Relaxed structures from a DFT study of a free-standing 1.27 nm diameter [100] nanowire of W (Im-3m); 25 atoms per repeat

They can include metastable forms, forms that only their symmetry keeps from distorting, and reference structures, such as a clean host or a free molecule. Many lattices were held, and may come from another functional.

A wire (25 W atoms), relaxed in PBEsol:
25
Lattice="3.1728 0 0 0 23.7 0 0 -11.85 20.5248" pbc="T F F"
W 1.586 3.701 5.888
W 0 5.925 5.907
W 1.586 8.149 5.888
W 0 1.661 5.999
W 0 10.189 5.999
W 1.586 1.551 8.038
W 0 3.71 8.047
W 1.586 5.925 8.048
W 0 8.14 8.047
W 1.586 10.299 8.038
W 0 1.57 10.262
W 1.586 3.711 10.262
W 0 5.925 10.262
W 1.586 8.139 10.262
W 0 10.28 10.262
W 1.586 1.551 12.487
W 0 3.71 12.477
W 1.586 5.925 12.477
W 0 8.14 12.477
W 1.586 10.299 12.487
W 0 1.661 14.526
W 0 10.189 14.526
W 1.586 3.701 14.637
W 0 5.925 14.617
W 1.586 8.149 14.637

A wire (25 W atoms), relaxed in r2SCAN:
25
Lattice="3.1728 0 0 0 23.7 0 0 -11.85 20.5248" pbc="T F F"
W 1.586 3.683 5.859
W 0 5.925 5.879
W 1.586 8.167 5.859
W 0 1.639 5.976
W 0 10.211 5.976
W 1.586 1.522 8.021
W 0 3.7 8.037
W 1.586 5.925 8.029
W 0 8.15 8.037
W 1.586 10.328 8.021
W 0 1.541 10.262
W 1.586 3.692 10.262
W 0 5.925 10.262
W 1.586 8.158 10.262
W 0 10.309 10.262
W 1.586 1.522 12.504
W 0 3.7 12.488
W 1.586 5.925 12.495
W 0 8.15 12.488
W 1.586 10.328 12.504
W 0 1.639 14.549
W 0 10.211 14.549
W 0 5.925 14.646
W 1.586 3.683 14.666
W 1.586 8.167 14.666
